Relaxed crystal structures

GdTiNbO6 (Pna21), relaxed in r2SCAN:
{"group": "Pna2_1", "cell": {"a": 11.026, "b": 5.247, "c": 7.415}, "sites": [["Gd", "4a", 0.4559, 0.0434, 0.25], ["Ti", "4a", 0.3602, 0.531, 0.5088], ["Nb", "4a", 0.3528, 0.5372, 0.9922], ["O", "4a", 0.2926, 0.8759, 0.4353], ["O", "4a", 0.2884, 0.8806, 0.0632], ["O", "4a", 0.5273, 0.7353, 0.4591], ["O", "4a", 0.5273, 0.738, 0.0407], ["O", "4a", 0.6186, 0.3297, 0.2479], ["O", "4a", 0.3563, 0.4444, 0.2512]]}

GdAlWO6 (Pna21), relaxed in r2SCAN:
{"group": "Pna2_1", "cell": {"a": 10.693, "b": 5.197, "c": 7.263}, "sites": [["Gd", "4a", 0.457, 0.045, 0.25], ["Al", "4a", 0.3651, 0.5408, 0.5046], ["W", "4a", 0.353, 0.5509, 0.9962], ["O", "4a", 0.2859, 0.8626, 0.4429], ["O", "4a", 0.2866, 0.8716, 0.0577], ["O", "4a", 0.5232, 0.7263, 0.462], ["O", "4a", 0.5248, 0.7372, 0.0383], ["O", "4a", 0.6236, 0.3452, 0.2488], ["O", "4a", 0.3557, 0.4521, 0.2495]]}

GdScWO6 (Pna21), relaxed in r2SCAN:
{"group": "Pna2_1", "cell": {"a": 11.218, "b": 5.263, "c": 7.522}, "sites": [["Gd", "4a", 0.457, 0.0432, 0.25], ["Sc", "4a", 0.3585, 0.5378, 0.5076], ["W", "4a", 0.3585, 0.55, 0.9951], ["O", "4a", 0.2828, 0.9003, 0.435], ["O", "4a", 0.2988, 0.8653, 0.0707], ["O", "4a", 0.5289, 0.7282, 0.4571], ["O", "4a", 0.5208, 0.7462, 0.0402], ["O", "4a", 0.6168, 0.3247, 0.261], ["O", "4a", 0.3577, 0.4357, 0.2361]]}

GdScWO6 (Pna21), relaxed in HSE06:
{"group": "Pna2_1", "cell": {"a": 11.222, "b": 5.262, "c": 7.513}, "sites": [["Gd", "4a", 0.4575, 0.0438, 0.25], ["Sc", "4a", 0.3587, 0.5367, 0.5082], ["W", "4a", 0.3588, 0.5496, 0.9958], ["O", "4a", 0.2812, 0.8982, 0.4368], ["O", "4a", 0.2989, 0.8629, 0.0705], ["O", "4a", 0.5282, 0.7272, 0.4587], ["O", "4a", 0.5204, 0.7464, 0.0399], ["O", "4a", 0.6167, 0.3275, 0.2621], ["O", "4a", 0.3586, 0.436, 0.2362]]}

GdInWO6 (Pna21), relaxed in r2SCAN:
{"group": "Pna2_1", "cell": {"a": 11.415, "b": 5.275, "c": 7.569}, "sites": [["Gd", "4a", 0.4582, 0.0413, 0.25], ["In", "4a", 0.3537, 0.5378, 0.506], ["W", "4a", 0.3604, 0.5494, 0.9931], ["O", "4a", 0.2797, 0.9046, 0.432], ["O", "4a", 0.3049, 0.8646, 0.073], ["O", "4a", 0.5302, 0.7268, 0.4542], ["O", "4a", 0.5193, 0.7511, 0.0383], ["O", "4a", 0.6169, 0.317, 0.2619], ["O", "4a", 0.3581, 0.4292, 0.2315]]}

Gd4Sc4W3MoO24 (P1), relaxed in r2SCAN:
{"group": "P1", "cell": {"a": 11.227, "b": 5.26, "c": 7.518, "alpha": 89.99, "beta": 89.9, "gamma": 89.94}, "sites": [["Gd", "1a", 0.457, 0.0432, 0.25], ["Gd", "1a", 0.5422, 0.958, 0.7524], ["Gd", "1a", 0.9564, 0.4574, 0.2506], ["Gd", "1a", 0.0417, 0.5436, 0.7502], ["Sc", "1a", 0.3583, 0.5387, 0.5094], ["Sc", "1a", 0.6395, 0.4669, 0.0093], ["Sc", "1a", 0.8577, 0.9629, 0.5084], ["Sc", "1a", 0.1402, 0.0357, 0.0084], ["Mo", "1a", 0.3557, 0.5493, 0.996], ["W", "1a", 0.6409, 0.4509, 0.4963], ["W", "1a", 0.8573, 0.9513, 0.9959], ["W", "1a", 0.141, 0.0505, 0.4957], ["O", "1a", 0.2823, 0.9006, 0.4354], ["O", "1a", 0.7173, 0.1029, 0.936], ["O", "1a", 0.7823, 0.6005, 0.436], ["O", "1a", 0.2166, 0.4005, 0.936], ["O", "1a", 0.299, 0.8653, 0.0711], ["O", "1a", 0.7006, 0.1355, 0.572], ["O", "1a", 0.7985, 0.6362, 0.0714], ["O", "1a", 0.2007, 0.3656, 0.5721], ["O", "1a", 0.5282, 0.7293, 0.4586], ["O", "1a", 0.4708, 0.2758, 0.9589], ["O", "1a", 0.0286, 0.7724, 0.4577], ["O", "1a", 0.9712, 0.2281, 0.958], ["O", "1a", 0.5225, 0.7532, 0.0412], ["O", "1a", 0.4787, 0.2551, 0.5419], ["O", "1a", 0.0208, 0.7526, 0.0408], ["O", "1a", 0.9788, 0.2466, 0.5407], ["O", "1a", 0.6162, 0.3259, 0.2623], ["O", "1a", 0.3827, 0.6755, 0.7635], ["O", "1a", 0.1169, 0.1763, 0.2614], ["O", "1a", 0.8829, 0.8257, 0.7618], ["O", "1a", 0.3572, 0.4385, 0.2368], ["O", "1a", 0.6418, 0.566, 0.7371], ["O", "1a", 0.8575, 0.065, 0.2371], ["O", "1a", 0.1421, 0.9353, 0.7368]]}

Gd8Sc8W7TeO48 (P1), relaxed in r2SCAN:
{"group": "P1", "cell": {"a": 11.207, "b": 10.544, "c": 7.525, "alpha": 90, "beta": 90.13, "gamma": 90.03}, "sites": [["Gd", "1a", 0.457, 0.0216, 0.25], ["Gd", "1a", 0.5444, 0.4816, 0.7472], ["Gd", "1a", 0.9578, 0.2302, 0.2499], ["Gd", "1a", 0.0455, 0.2733, 0.7513], ["Gd", "1a", 0.4556, 0.5251, 0.2527], ["Gd", "1a", 0.5426, 0.9793, 0.7482], ["Gd", "1a", 0.9568, 0.7303, 0.2502], ["Gd", "1a", 0.0424, 0.774, 0.7498], ["Sc", "1a", 0.3581, 0.2706, 0.5059], ["Sc", "1a", 0.6464, 0.2283, 0.0055], ["Sc", "1a", 0.8588, 0.4822, 0.5071], ["Sc", "1a", 0.1444, 0.0239, 0.0065], ["Sc", "1a", 0.3576, 0.7705, 0.5074], ["Sc", "1a", 0.6416, 0.7323, 0.0077], ["Sc", "1a", 0.8587, 0.9838, 0.5072], ["Sc", "1a", 0.1414, 0.5206, 0.0078], ["Te", "1a", 0.3634, 0.2784, 0.9947], ["W", "1a", 0.6412, 0.2265, 0.4943], ["W", "1a", 0.8586, 0.4771, 0.9947], ["W", "1a", 0.1414, 0.0262, 0.495], ["W", "1a", 0.3584, 0.776, 0.9946], ["W", "1a", 0.642, 0.7271, 0.4949], ["W", "1a", 0.8605, 0.9761, 0.9954], ["W", "1a", 0.1411, 0.5273, 0.4956], ["O", "1a", 0.283, 0.4531, 0.438], ["O", "1a", 0.7168, 0.0503, 0.9343], ["O", "1a", 0.7826, 0.3014, 0.4349], ["O", "1a", 0.2157, 0.2019, 0.9351], ["O", "1a", 0.2828, 0.9511, 0.4353], ["O", "1a", 0.715, 0.5497, 0.9355], ["O", "1a", 0.7826, 0.8025, 0.4348], ["O", "1a", 0.2166, 0.7017, 0.9352], ["O", "1a", 0.2964, 0.435, 0.0719], ["O", "1a", 0.7007, 0.0692, 0.5701], ["O", "1a", 0.7983, 0.3188, 0.0713], ["O", "1a", 0.2014, 0.1839, 0.5675], ["O", "1a", 0.2986, 0.9326, 0.0718], ["O", "1a", 0.7018, 0.5695, 0.5696], ["O", "1a", 0.7988, 0.8192, 0.0711], ["O", "1a", 0.2006, 0.6851, 0.5711], ["O", "1a", 0.5287, 0.3662, 0.4573], ["O", "1a", 0.4691, 0.1337, 0.9543], ["O", "1a", 0.0291, 0.3879, 0.4569], ["O", "1a", 0.9712, 0.1165, 0.9566], ["O", "1a", 0.5288, 0.8654, 0.4578], ["O", "1a", 0.4709, 0.6368, 0.9579], ["O", "1a", 0.0278, 0.8873, 0.4576], ["O", "1a", 0.9691, 0.6167, 0.9567], ["O", "1a", 0.5172, 0.3697, 0.0406], ["O", "1a", 0.4787, 0.1285, 0.5379], ["O", "1a", 0.019, 0.3801, 0.0408], ["O", "1a", 0.9794, 0.1251, 0.5407], ["O", "1a", 0.5209, 0.874, 0.0398], ["O", "1a", 0.4789, 0.6285, 0.5398], ["O", "1a", 0.02, 0.88, 0.0397], ["O", "1a", 0.9785, 0.625, 0.5398], ["O", "1a", 0.617, 0.1642, 0.26], ["O", "1a", 0.3825, 0.3422, 0.759], ["O", "1a", 0.115, 0.0868, 0.2613], ["O", "1a", 0.8828, 0.4141, 0.7613], ["O", "1a", 0.6164, 0.6641, 0.2613], ["O", "1a", 0.3829, 0.8384, 0.7611], ["O", "1a", 0.1165, 0.5897, 0.2613], ["O", "1a", 0.8824, 0.9145, 0.7604], ["O", "1a", 0.3572, 0.217, 0.2349], ["O", "1a", 0.6424, 0.2835, 0.7359], ["O", "1a", 0.857, 0.0349, 0.2355], ["O", "1a", 0.1408, 0.471, 0.7366], ["O", "1a", 0.3574, 0.7189, 0.2366], ["O", "1a", 0.6422, 0.7827, 0.7362], ["O", "1a", 0.8569, 0.5341, 0.2358], ["O", "1a", 0.1422, 0.9694, 0.7359]]}
